Relaxed structures: TaMo10

One point defect at a time was put into TaMo10: Ta-on-Mo antisite (site 3 of 5); Mo vacancy (site 4 of 5). The perfect cell has 33 atoms. Its lattice was held, and the atoms relaxed.

TaMo10 (C2/m), relaxed in r2SCAN+D3(BJ)-ATM:
{"group": "C2/m", "cell": {"a": 13.006, "b": 4.46, "c": 6.876, "beta": 119.96}, "sites": [["Mo", "4i", 0.045, 0.5, 0.7271], ["Mo", "4i", 0.0911, 0, 0.4565], ["Mo", "4i", 0.1384, 0.5, 0.1839], ["Mo", "4i", 0.1829, 0, 0.9081], ["Mo", "4i", 0.228, 0.5, 0.6369], ["Ta", "2a", 0, 0, 0]]}

A neutral Ta-on-Mo antisite (site 3 of 5) in TaMo10 (C2/m), 33-atom cell, relaxed in r2SCAN:
33
Lattice="3.4506 0 -5.9646 6.5219 -6.7054 0.0101 -6.5219 -6.7054 -0.0101" pbc="T T T"
Ta 3.453 -8.946 -5.961
Ta 3.453 -4.465 -5.961
Mo 0.745 -8.948 -5.42
Mo 7.269 -6.705 -5.41
Mo 0.745 -4.463 -5.42
Mo 4.612 -11.159 -4.872
Mo 4.623 -6.705 -4.863
Mo 4.612 -2.252 -4.872
Mo 1.921 -11.177 -4.339
Mo 1.942 -6.705 -4.343
Mo 1.921 -2.233 -4.339
Mo 5.746 -8.934 -3.794
Ta -0.776 -6.705 -3.804
Mo 5.746 -4.477 -3.794
Mo 3.065 -8.939 -3.238
Mo -3.482 -6.705 -3.244
Mo 3.065 -4.472 -3.238
Mo 0.398 -8.959 -2.718
Mo 6.908 -6.705 -2.719
Mo 0.398 -4.452 -2.718
Mo -2.293 -8.948 -2.171
Mo 4.227 -6.705 -2.16
Mo -2.293 -4.463 -2.171
Mo 1.525 -11.169 -1.63
Mo 1.528 -6.705 -1.622
Mo 1.525 -2.242 -1.63
Mo -1.174 -11.18 -1.102
Mo -1.172 -6.705 -1.081
Mo -1.174 -2.231 -1.102
Mo -3.817 -6.705 -0.573
Mo 2.706 -8.935 -0.543
Mo 2.706 -4.476 -0.543
Ta 0.002 0 -0.003

A neutral Ta-on-Mo antisite (site 3 of 5) in TaMo10 (C2/m), 33-atom cell, relaxed in PBEsol:
33
Lattice="3.4272 0 -5.9301 6.4741 -6.6604 0.008 -6.4741 -6.6604 -0.008" pbc="T T T"
Ta 3.429 -8.886 -5.927
Ta 3.429 -4.435 -5.927
Mo 0.743 -8.889 -5.388
Mo 7.219 -6.66 -5.379
Mo 0.743 -4.432 -5.388
Mo 4.579 -11.084 -4.845
Mo 4.589 -6.66 -4.836
Mo 4.579 -2.236 -4.845
Mo 1.906 -11.102 -4.312
Mo 1.927 -6.66 -4.317
Mo 1.906 -2.218 -4.312
Mo 5.707 -8.875 -3.772
Ta -0.767 -6.66 -3.779
Mo 5.707 -4.446 -3.772
Mo 3.043 -8.879 -3.221
Mo -3.454 -6.66 -3.224
Mo 3.043 -4.442 -3.221
Mo 0.395 -8.898 -2.701
Mo 6.859 -6.66 -2.704
Mo 0.395 -4.423 -2.701
Mo -2.278 -8.888 -2.158
Mo 4.195 -6.66 -2.15
Mo -2.278 -4.432 -2.158
Mo 1.516 -11.094 -1.622
Mo 1.52 -6.66 -1.614
Mo 1.516 -2.227 -1.622
Mo -1.164 -11.105 -1.095
Mo -1.162 -6.66 -1.074
Mo -1.164 -2.216 -1.095
Mo -3.789 -6.66 -0.567
Mo 2.685 -8.875 -0.541
Mo 2.685 -4.446 -0.541
Ta 0.001 0 -0.004

A neutral Ta-on-Mo antisite (site 3 of 5) in TaMo10 (C2/m), 33-atom cell, relaxed in r2SCAN+D3(BJ)-ATM:
33
Lattice="3.4417 0 -5.9522 6.5031 -6.6899 0.009 -6.5031 -6.6899 -0.009" pbc="T T T"
Ta 3.444 -8.926 -5.948
Ta 3.444 -4.454 -5.948
Mo 0.744 -8.927 -5.408
Mo 7.249 -6.69 -5.4
Mo 0.744 -4.453 -5.408
Mo 4.599 -11.133 -4.863
Mo 4.61 -6.69 -4.853
Mo 4.599 -2.247 -4.863
Mo 1.916 -11.152 -4.33
Mo 1.937 -6.69 -4.334
Mo 1.916 -2.228 -4.33
Mo 5.731 -8.914 -3.786
Ta -0.772 -6.69 -3.795
Mo 5.731 -4.466 -3.786
Mo 3.057 -8.918 -3.232
Mo -3.471 -6.69 -3.236
Mo 3.057 -4.462 -3.232
Mo 0.397 -8.938 -2.712
Mo 6.888 -6.69 -2.714
Mo 0.397 -4.442 -2.712
Mo -2.286 -8.927 -2.166
Mo 4.214 -6.69 -2.157
Mo -2.286 -4.453 -2.166
Mo 1.521 -11.143 -1.627
Mo 1.524 -6.69 -1.619
Mo 1.521 -2.237 -1.627
Mo -1.17 -11.154 -1.099
Mo -1.168 -6.69 -1.078
Mo -1.17 -2.226 -1.099
Mo -3.806 -6.69 -0.571
Mo 2.698 -8.915 -0.542
Mo 2.698 -4.465 -0.542
Ta 0.002 0 -0.003

A neutral Mo vacancy (site 4 of 5) in TaMo10 (C2/m), 33-atom cell, relaxed in r2SCAN:
32
Lattice="3.4506 0 -5.9646 6.5219 -6.7054 0.0101 -6.5219 -6.7054 -0.0101" pbc="T T T"
Ta -3.062 -6.705 -5.972
Mo 0.744 -8.919 -5.428
Mo 7.283 -6.705 -5.396
Mo 0.744 -4.492 -5.428
Mo 4.617 -11.169 -4.862
Mo 4.617 -2.242 -4.862
Mo 4.622 -6.705 -4.847
Mo 1.922 -11.16 -4.343
Mo 1.915 -6.705 -4.338
Mo 1.922 -2.251 -4.343
Mo 5.75 -8.945 -3.8
Mo -0.78 -6.705 -3.767
Mo 5.75 -4.466 -3.8
Mo 3.069 -8.955 -3.248
Mo -3.429 -6.705 -3.224
Mo 3.069 -4.456 -3.248
Mo 0.374 -8.924 -2.723
Mo 6.919 -6.705 -2.716
Mo 0.374 -4.487 -2.723
Mo -2.299 -8.936 -2.173
Mo 4.229 -6.705 -2.151
Mo -2.299 -4.475 -2.173
Mo 1.543 -6.705 -1.654
Mo 1.532 -11.173 -1.62
Mo 1.532 -2.238 -1.62
Mo -1.169 -11.161 -1.094
Mo -1.169 -2.25 -1.094
Mo -3.787 -6.705 -0.551
Mo 2.69 -8.932 -0.545
Mo 2.69 -4.479 -0.545
Ta -0.026 -8.867 -0.029
Ta -0.026 -4.544 -0.029

A neutral Mo vacancy (site 4 of 5) in TaMo10 (C2/m), 33-atom cell, relaxed in PBEsol:
32
Lattice="3.4272 0 -5.9301 6.4741 -6.6604 0.008 -6.4741 -6.6604 -0.008" pbc="T T T"
Ta -3.036 -6.66 -5.936
Mo 0.741 -8.862 -5.393
Mo 7.229 -6.66 -5.368
Mo 0.741 -4.459 -5.393
Mo 4.584 -11.091 -4.835
Mo 4.588 -6.66 -4.821
Mo 4.584 -2.229 -4.835
Mo 1.907 -11.087 -4.316
Mo 1.899 -6.66 -4.312
Mo 1.907 -2.234 -4.316
Mo 5.711 -8.883 -3.775
Mo 5.711 -4.437 -3.775
Mo -0.771 -6.66 -3.745
Mo 3.047 -8.895 -3.23
Mo -3.404 -6.66 -3.207
Mo 3.047 -4.426 -3.23
Mo 0.373 -8.865 -2.707
Mo 6.871 -6.66 -2.701
Mo 0.373 -4.455 -2.707
Mo -2.282 -8.873 -2.159
Mo -2.282 -4.448 -2.159
Mo 4.197 -6.66 -2.14
Mo 1.524 -11.099 -1.613
Mo 1.531 -6.66 -1.648
Mo 1.524 -2.222 -1.613
Mo -1.159 -11.085 -1.086
Mo -1.159 -2.235 -1.086
Mo 2.67 -8.872 -0.542
Mo -3.759 -6.66 -0.544
Mo 2.67 -4.448 -0.542
Ta -0.026 -8.809 -0.029
Ta -0.026 -4.512 -0.029

A neutral Mo vacancy (site 4 of 5) in TaMo10 (C2/m), 33-atom cell, relaxed in r2SCAN+D3(BJ)-ATM:
32
Lattice="3.4417 0 -5.9522 6.5031 -6.6899 0.009 -6.5031 -6.6899 -0.009" pbc="T T T"
Ta -3.051 -6.69 -5.958
Mo 0.742 -8.898 -5.417
Mo 7.263 -6.69 -5.385
Mo 0.742 -4.482 -5.417
Mo 4.604 -11.143 -4.852
Mo 4.604 -2.237 -4.852
Mo 4.608 -6.69 -4.84
Mo 1.917 -11.135 -4.334
Mo 1.91 -6.69 -4.331
Mo 1.917 -2.245 -4.334
Mo 5.734 -8.924 -3.792
Mo -0.776 -6.69 -3.757
Mo 5.734 -4.456 -3.792
Mo 3.06 -8.933 -3.241
Mo -3.418 -6.69 -3.215
Mo 3.06 -4.447 -3.241
Mo 0.374 -8.903 -2.717
Mo 6.899 -6.69 -2.712
Mo 0.374 -4.477 -2.717
Mo -2.289 -8.914 -2.168
Mo -2.289 -4.466 -2.168
Mo 4.217 -6.69 -2.147
Mo 1.528 -11.148 -1.617
Mo 1.536 -6.69 -1.648
Mo 1.528 -2.232 -1.617
Mo -1.165 -11.135 -1.091
Mo -1.165 -2.245 -1.091
Mo -3.774 -6.69 -0.551
Mo 2.682 -8.911 -0.545
Mo 2.682 -4.469 -0.545
Ta -0.028 -8.845 -0.029
Ta -0.028 -4.535 -0.029
